Relaxed structures from a DFT study of Sn on Ru's site at the coherent twin boundary on (10-12) in Ru (P63/mmc)

They can include metastable forms and reference structures, such as a clean host or a free molecule. Learned potentials proposed many of the starting structures, and made any amorphous part.

A guest at one site (Ru263Sn), relaxed in r2SCAN:
264
Lattice="8.1128 -6.3332 0 8.1128 6.3332 0 0 0 34.8499" pbc="T T T"
Ru 8.113 5.866 0.427
Ru 2.704 -0.403 0.457
Ru 5.409 -0.392 0.462
Ru 8.113 -0.398 0.464
Ru 10.817 -0.392 0.462
Ru 13.521 -0.403 0.457
Ru 5.349 -4.156 0.987
Ru 10.877 -4.156 0.987
Sn 8.113 -4.144 0.981
Ru 5.396 2.191 0.976
Ru 8.113 2.181 0.98
Ru 10.83 2.191 0.976
Ru 4.052 -2.134 2.028
Ru 12.173 -2.134 2.028
Ru 6.761 4.185 2.017
Ru 9.465 4.185 2.017
Ru 6.728 -2.078 2.062
Ru 9.498 -2.078 2.062
Ru 1.39 0.422 2.594
Ru 14.835 0.422 2.594
Ru 4.052 0.456 2.564
Ru 6.764 0.477 2.565
Ru 9.461 0.477 2.565
Ru 12.174 0.456 2.564
Ru 5.413 -3.854 3.627
Ru 10.813 -3.854 3.627
Ru 5.405 2.478 3.626
Ru 8.113 2.473 3.618
Ru 10.82 2.478 3.626
Ru 8.113 -3.836 3.697
Ru 2.693 -1.265 4.116
Ru 5.398 -1.264 4.135
Ru 8.113 -1.269 4.111
Ru 10.827 -1.264 4.135
Ru 13.532 -1.265 4.116
Ru 8.113 5.068 4.113
Ru 1.355 0.726 5.208
Ru 4.054 0.725 5.202
Ru 6.759 0.725 5.198
Ru 9.467 0.725 5.198
Ru 12.172 0.725 5.202
Ru 14.871 0.726 5.208
Ru 4.061 -3.03 5.73
Ru 12.165 -3.03 5.73
Ru 6.761 3.302 5.732
Ru 9.464 3.302 5.732
Ru 6.753 -3.022 5.753
Ru 9.473 -3.022 5.753
Ru 2.706 -1.04 6.701
Ru 5.408 -1.032 6.697
Ru 8.113 -1.026 6.702
Ru 10.818 -1.032 6.697
Ru 13.52 -1.04 6.701
Ru 8.113 5.299 6.697
Ru 8.113 -4.635 7.344
Ru 2.705 1.696 7.346
Ru 5.409 1.706 7.342
Ru 8.113 1.686 7.327
Ru 10.817 1.706 7.342
Ru 13.521 1.696 7.346
Ru 1.349 -0.156 8.646
Ru 4.061 -0.154 8.648
Ru 6.753 -0.152 8.65
Ru 9.473 -0.152 8.65
Ru 12.165 -0.154 8.648
Ru 14.876 -0.156 8.646
Ru 4.056 -2.743 8.65
Ru 6.76 -2.741 8.656
Ru 9.465 -2.741 8.656
Ru 12.169 -2.743 8.65
Ru 6.761 3.59 8.653
Ru 9.464 3.59 8.653
Ru 8.113 -4.637 9.96
Ru 2.703 1.694 9.96
Ru 5.408 1.699 9.956
Ru 8.113 1.69 9.961
Ru 10.818 1.699 9.956
Ru 13.523 1.694 9.96
Ru 2.704 -1.034 10.594
Ru 5.408 -1.033 10.599
Ru 8.113 -1.029 10.594
Ru 10.817 -1.033 10.599
Ru 13.521 -1.034 10.594
Ru 8.113 5.301 10.597
Ru 4.056 -3.03 11.566
Ru 6.761 -3.029 11.565
Ru 9.465 -3.029 11.565
Ru 12.169 -3.03 11.566
Ru 6.761 3.304 11.564
Ru 9.464 3.304 11.564
Ru 1.352 0.722 12.096
Ru 4.056 0.722 12.096
Ru 6.76 0.723 12.097
Ru 9.465 0.723 12.097
Ru 12.169 0.722 12.096
Ru 14.873 0.722 12.096
Ru 2.704 -1.269 13.173
Ru 5.409 -1.268 13.174
Ru 8.113 -1.268 13.174
Ru 10.817 -1.268 13.174
Ru 13.521 -1.269 13.173
Ru 8.113 5.064 13.174
Ru 5.409 -3.858 13.669
Ru 8.113 -3.858 13.667
Ru 10.817 -3.858 13.669
Ru 5.408 2.476 13.668
Ru 8.113 2.476 13.668
Ru 10.817 2.476 13.668
Ru 1.352 0.457 14.724
Ru 4.056 0.456 14.725
Ru 6.76 0.457 14.725
Ru 9.465 0.457 14.725
Ru 12.169 0.456 14.725
Ru 14.874 0.457 14.724
Ru 4.056 -2.137 15.264
Ru 6.761 -2.137 15.265
Ru 9.465 -2.137 15.265
Ru 12.169 -2.137 15.264
Ru 6.761 4.197 15.264
Ru 9.465 4.197 15.264
Ru 5.408 -4.145 16.301
Ru 8.113 -4.146 16.302
Ru 10.817 -4.145 16.301
Ru 5.409 2.188 16.301
Ru 8.113 2.188 16.301
Ru 10.817 2.188 16.301
Ru 2.704 -0.396 16.82
Ru 5.409 -0.396 16.82
Ru 8.113 -0.396 16.82
Ru 10.817 -0.396 16.82
Ru 13.521 -0.396 16.82
Ru 8.113 5.937 16.819
Ru 4.056 -2.416 17.885
Ru 6.76 -2.417 17.885
Ru 9.465 -2.417 17.885
Ru 12.169 -2.416 17.885
Ru 6.761 3.917 17.885
Ru 9.465 3.917 17.885
Ru 6.761 -5.001 18.404
Ru 9.465 -5.001 18.404
Ru 4.056 1.333 18.404
Ru 6.761 1.332 18.404
Ru 9.465 1.332 18.404
Ru 12.169 1.333 18.404
Ru 2.704 -0.676 19.441
Ru 5.409 -0.676 19.441
Ru 8.113 -0.676 19.441
Ru 10.817 -0.676 19.441
Ru 13.521 -0.676 19.441
Ru 8.113 5.657 19.441
Ru 5.408 -3.269 19.981
Ru 8.113 -3.269 19.981
Ru 10.817 -3.269 19.981
Ru 5.409 3.064 19.981
Ru 8.113 3.064 19.981
Ru 10.817 3.064 19.981
Ru 1.352 1.045 21.037
Ru 4.057 1.045 21.038
Ru 6.76 1.045 21.037
Ru 9.465 1.045 21.037
Ru 12.169 1.045 21.038
Ru 14.874 1.045 21.037
Ru 4.056 -1.544 21.531
Ru 6.76 -1.545 21.531
Ru 9.465 -1.545 21.531
Ru 12.169 -1.544 21.531
Ru 6.761 4.788 21.532
Ru 9.465 4.788 21.532
Ru 5.409 -3.534 22.61
Ru 8.113 -3.534 22.61
Ru 10.817 -3.534 22.61
Ru 5.408 2.799 22.609
Ru 8.113 2.798 22.61
Ru 10.817 2.799 22.609
Ru 8.113 -6.116 23.14
Ru 2.705 0.218 23.139
Ru 5.409 0.217 23.14
Ru 8.113 0.217 23.138
Ru 10.817 0.217 23.14
Ru 13.521 0.218 23.139
Ru 4.057 -1.779 24.109
Ru 6.76 -1.78 24.108
Ru 9.465 -1.78 24.108
Ru 12.169 -1.779 24.109
Ru 6.76 4.554 24.108
Ru 9.465 4.554 24.108
Ru 6.761 -4.513 24.749
Ru 9.465 -4.513 24.749
Ru 4.056 1.82 24.75
Ru 6.761 1.819 24.749
Ru 9.464 1.819 24.749
Ru 12.169 1.82 24.75
Ru 5.409 -2.661 26.055
Ru 8.113 -2.658 26.056
Ru 10.817 -2.661 26.055
Ru 2.704 -0.071 26.062
Ru 5.409 -0.073 26.056
Ru 8.113 -0.065 26.067
Ru 10.816 -0.073 26.056
Ru 13.522 -0.071 26.062
Ru 5.41 3.673 26.055
Ru 8.113 3.673 26.055
Ru 10.816 3.673 26.055
Ru 8.113 6.262 26.055
Ru 6.762 -4.512 27.366
Ru 9.464 -4.512 27.366
Ru 4.058 1.822 27.366
Ru 6.761 1.82 27.363
Ru 9.465 1.82 27.363
Ru 12.168 1.822 27.366
Ru 4.056 -1.787 28.003
Ru 6.76 -1.787 28.007
Ru 9.465 -1.787 28.007
Ru 12.169 -1.787 28.003
Ru 6.762 4.543 28.005
Ru 9.464 4.543 28.005
Ru 8.113 -6.118 28.976
Ru 2.706 0.21 28.967
Ru 5.409 0.211 28.976
Ru 8.113 0.212 28.969
Ru 10.817 0.211 28.976
Ru 13.52 0.21 28.967
Ru 5.408 -3.538 29.503
Ru 8.113 -3.54 29.507
Ru 10.817 -3.538 29.503
Ru 5.411 2.79 29.505
Ru 8.113 2.802 29.516
Ru 10.815 2.79 29.505
Ru 4.057 -1.549 30.579
Ru 6.761 -1.549 30.583
Ru 9.464 -1.549 30.583
Ru 12.168 -1.549 30.579
Ru 6.76 4.783 30.584
Ru 9.466 4.783 30.584
Ru 1.354 1.038 31.06
Ru 4.058 1.041 31.077
Ru 6.758 1.039 31.075
Ru 9.467 1.039 31.075
Ru 12.168 1.041 31.077
Ru 14.871 1.038 31.06
Ru 5.406 -3.278 32.128
Ru 8.113 -3.279 32.136
Ru 10.819 -3.278 32.128
Ru 5.408 3.062 32.145
Ru 8.113 3.054 32.136
Ru 10.817 3.062 32.145
Ru 2.715 -0.694 32.667
Ru 5.412 -0.688 32.685
Ru 8.113 -0.683 32.681
Ru 10.814 -0.688 32.685
Ru 13.511 -0.694 32.667
Ru 8.113 5.657 32.682
Ru 6.731 -5.038 33.658
Ru 9.494 -5.038 33.658
Ru 4.06 1.323 33.711
Ru 6.762 1.326 33.72
Ru 9.463 1.326 33.72
Ru 12.166 1.323 33.711
Ru 4.061 -2.421 34.242
Ru 6.74 -2.378 34.202
Ru 9.486 -2.378 34.202
Ru 12.165 -2.421 34.242
Ru 6.758 3.899 34.233
Ru 9.467 3.899 34.233

A guest at one site (Ru263Sn), relaxed in r2SCAN:
264
Lattice="8.1128 -6.3332 0 8.1128 6.3332 0 0 0 34.8499" pbc="T T T"
Ru 2.718 -0.398 0.464
Ru 5.346 -0.39 0.454
Sn 8.113 -0.397 0.459
Ru 10.88 -0.39 0.454
Ru 13.508 -0.398 0.464
Ru 8.113 5.941 0.46
Ru 5.407 -4.151 0.978
Ru 10.818 -4.151 0.978
Ru 8.113 -4.147 0.978
Ru 5.411 2.193 0.985
Ru 10.815 2.193 0.985
Ru 8.113 2.261 1.008
Ru 4.061 -2.134 2.018
Ru 12.165 -2.134 2.018
Ru 6.756 4.216 2.032
Ru 9.469 4.216 2.032
Ru 6.739 -2.179 2.06
Ru 9.487 -2.179 2.06
Ru 1.349 0.462 2.562
Ru 4.053 0.465 2.573
Ru 6.729 0.496 2.627
Ru 9.496 0.496 2.627
Ru 12.172 0.465 2.573
Ru 14.877 0.462 2.562
Ru 8.113 -3.851 3.622
Ru 5.413 -3.847 3.618
Ru 10.813 -3.847 3.618
Ru 5.398 2.491 3.634
Ru 8.113 2.472 3.618
Ru 10.828 2.491 3.634
Ru 2.704 -1.266 4.112
Ru 5.407 -1.261 4.126
Ru 8.113 -1.261 4.117
Ru 10.818 -1.261 4.126
Ru 13.522 -1.266 4.112
Ru 8.113 5.073 4.119
Ru 1.355 0.724 5.204
Ru 4.056 0.724 5.203
Ru 6.757 0.728 5.22
Ru 9.469 0.728 5.22
Ru 12.17 0.724 5.203
Ru 14.87 0.724 5.204
Ru 4.057 -3.027 5.736
Ru 6.762 -3.026 5.732
Ru 9.464 -3.026 5.732
Ru 12.169 -3.027 5.736
Ru 6.758 3.308 5.731
Ru 9.468 3.308 5.731
Ru 2.704 -1.025 6.699
Ru 5.406 -1.035 6.703
Ru 8.113 -1.025 6.696
Ru 10.819 -1.035 6.703
Ru 13.522 -1.025 6.699
Ru 8.113 5.298 6.692
Ru 8.113 -4.631 7.34
Ru 2.704 1.698 7.338
Ru 5.406 1.704 7.344
Ru 8.113 1.695 7.333
Ru 10.82 1.704 7.344
Ru 13.522 1.698 7.338
Ru 6.759 -2.743 8.647
Ru 9.467 -2.743 8.647
Ru 1.35 -0.153 8.649
Ru 4.057 -0.154 8.65
Ru 6.76 -0.153 8.649
Ru 9.465 -0.153 8.649
Ru 12.169 -0.154 8.65
Ru 14.875 -0.153 8.649
Ru 4.059 -2.743 8.657
Ru 12.167 -2.743 8.657
Ru 6.76 3.594 8.657
Ru 9.466 3.594 8.657
Ru 8.113 -4.635 9.951
Ru 2.703 1.695 9.958
Ru 5.408 1.697 9.957
Ru 8.113 1.696 9.954
Ru 10.818 1.697 9.957
Ru 13.522 1.695 9.958
Ru 2.704 -1.035 10.596
Ru 5.409 -1.035 10.596
Ru 8.113 -1.036 10.596
Ru 10.817 -1.035 10.596
Ru 13.522 -1.035 10.596
Ru 8.113 5.297 10.596
Ru 4.057 -3.032 11.565
Ru 6.76 -3.033 11.565
Ru 9.465 -3.033 11.565
Ru 12.169 -3.032 11.565
Ru 6.761 3.3 11.565
Ru 9.464 3.3 11.565
Ru 1.352 0.72 12.096
Ru 4.057 0.719 12.096
Ru 6.761 0.719 12.096
Ru 9.464 0.719 12.096
Ru 12.169 0.719 12.096
Ru 14.874 0.72 12.096
Ru 2.704 -1.271 13.173
Ru 5.409 -1.271 13.173
Ru 8.113 -1.271 13.174
Ru 10.817 -1.271 13.173
Ru 13.521 -1.271 13.173
Ru 8.113 5.062 13.172
Ru 5.408 -3.861 13.667
Ru 8.113 -3.861 13.667
Ru 10.817 -3.861 13.667
Ru 5.408 2.472 13.667
Ru 8.113 2.472 13.668
Ru 10.817 2.472 13.667
Ru 1.352 0.453 14.724
Ru 4.056 0.453 14.724
Ru 6.761 0.453 14.724
Ru 9.465 0.453 14.724
Ru 12.169 0.453 14.724
Ru 14.873 0.453 14.724
Ru 4.056 -2.14 15.264
Ru 6.761 -2.14 15.264
Ru 9.465 -2.14 15.264
Ru 12.169 -2.14 15.264
Ru 6.761 4.193 15.264
Ru 9.465 4.193 15.264
Ru 5.409 -4.149 16.301
Ru 8.113 -4.149 16.301
Ru 10.817 -4.149 16.301
Ru 5.409 2.184 16.301
Ru 8.113 2.185 16.3
Ru 10.817 2.184 16.301
Ru 2.704 -0.4 16.819
Ru 5.408 -0.4 16.819
Ru 8.113 -0.4 16.82
Ru 10.817 -0.4 16.819
Ru 13.521 -0.4 16.819
Ru 8.113 5.933 16.819
Ru 4.057 -2.42 17.885
Ru 6.761 -2.42 17.885
Ru 9.465 -2.42 17.885
Ru 12.169 -2.42 17.885
Ru 6.761 3.913 17.885
Ru 9.465 3.913 17.885
Ru 6.761 -5.004 18.404
Ru 9.465 -5.004 18.404
Ru 4.056 1.329 18.404
Ru 6.761 1.329 18.404
Ru 9.465 1.329 18.404
Ru 12.169 1.329 18.404
Ru 2.704 -0.68 19.44
Ru 5.409 -0.68 19.441
Ru 8.113 -0.679 19.44
Ru 10.817 -0.68 19.441
Ru 13.521 -0.68 19.44
Ru 8.113 5.654 19.441
Ru 5.408 -3.273 19.98
Ru 8.113 -3.273 19.981
Ru 10.817 -3.273 19.98
Ru 5.409 3.06 19.98
Ru 8.113 3.06 19.98
Ru 10.817 3.06 19.98
Ru 1.352 1.041 21.038
Ru 4.057 1.041 21.037
Ru 6.761 1.041 21.037
Ru 9.465 1.041 21.037
Ru 12.169 1.041 21.037
Ru 14.874 1.041 21.038
Ru 4.056 -1.548 21.531
Ru 6.761 -1.548 21.532
Ru 9.465 -1.548 21.532
Ru 12.169 -1.548 21.531
Ru 6.76 4.786 21.531
Ru 9.465 4.786 21.531
Ru 5.409 -3.538 22.609
Ru 8.113 -3.537 22.608
Ru 10.817 -3.538 22.609
Ru 5.408 2.795 22.609
Ru 8.113 2.796 22.609
Ru 10.817 2.795 22.609
Ru 8.113 -6.12 23.142
Ru 2.705 0.213 23.14
Ru 5.409 0.214 23.141
Ru 8.113 0.215 23.14
Ru 10.817 0.214 23.141
Ru 13.521 0.213 23.14
Ru 4.057 -1.784 24.109
Ru 6.761 -1.783 24.108
Ru 9.465 -1.783 24.108
Ru 12.168 -1.784 24.109
Ru 6.761 4.549 24.108
Ru 9.465 4.549 24.108
Ru 6.759 -4.514 24.748
Ru 9.467 -4.514 24.748
Ru 4.057 1.82 24.748
Ru 6.761 1.82 24.748
Ru 9.465 1.82 24.748
Ru 12.169 1.82 24.748
Ru 8.113 6.26 26.047
Ru 5.409 -2.662 26.057
Ru 8.113 -2.664 26.055
Ru 10.816 -2.662 26.057
Ru 2.705 -0.071 26.059
Ru 5.409 -0.072 26.056
Ru 8.113 -0.073 26.057
Ru 10.816 -0.072 26.056
Ru 13.521 -0.071 26.059
Ru 5.409 3.673 26.057
Ru 8.113 3.674 26.058
Ru 10.817 3.673 26.057
Ru 6.761 -4.52 27.361
Ru 9.465 -4.52 27.361
Ru 4.056 1.822 27.366
Ru 6.76 1.821 27.366
Ru 9.465 1.821 27.366
Ru 12.17 1.822 27.366
Ru 4.056 -1.786 28.007
Ru 6.762 -1.781 28.001
Ru 9.464 -1.781 28.001
Ru 12.169 -1.786 28.007
Ru 6.761 4.55 28.004
Ru 9.464 4.55 28.004
Ru 8.113 -6.112 28.987
Ru 2.702 0.212 28.971
Ru 5.408 0.216 28.97
Ru 8.113 0.216 28.973
Ru 10.818 0.216 28.97
Ru 13.524 0.212 28.971
Ru 5.408 -3.536 29.508
Ru 8.113 -3.538 29.501
Ru 10.818 -3.536 29.508
Ru 5.407 2.799 29.504
Ru 8.113 2.799 29.508
Ru 10.819 2.799 29.504
Ru 6.752 -1.553 30.57
Ru 9.474 -1.553 30.57
Ru 4.059 -1.547 30.586
Ru 12.166 -1.547 30.586
Ru 6.76 4.788 30.581
Ru 9.466 4.788 30.581
Ru 1.353 1.043 31.081
Ru 4.057 1.039 31.076
Ru 6.758 1.04 31.071
Ru 9.468 1.04 31.071
Ru 12.169 1.039 31.076
Ru 14.872 1.043 31.081
Ru 5.398 -3.276 32.122
Ru 8.113 -3.267 32.142
Ru 10.828 -3.276 32.122
Ru 5.419 3.057 32.14
Ru 8.113 3.058 32.144
Ru 10.806 3.057 32.14
Ru 8.113 -0.697 32.608
Ru 2.706 -0.681 32.675
Ru 5.409 -0.682 32.678
Ru 10.817 -0.682 32.678
Ru 13.519 -0.681 32.675
Ru 8.113 5.655 32.682
Ru 6.765 -5.022 33.718
Ru 9.461 -5.022 33.718
Ru 4.058 1.33 33.722
Ru 12.168 1.33 33.722
Ru 6.722 1.367 33.689
Ru 9.503 1.367 33.689
Ru 6.731 -2.472 34.201
Ru 9.494 -2.472 34.201
Ru 4.053 -2.42 34.233
Ru 12.173 -2.42 34.233
Ru 6.761 3.926 34.246
Ru 9.464 3.926 34.246
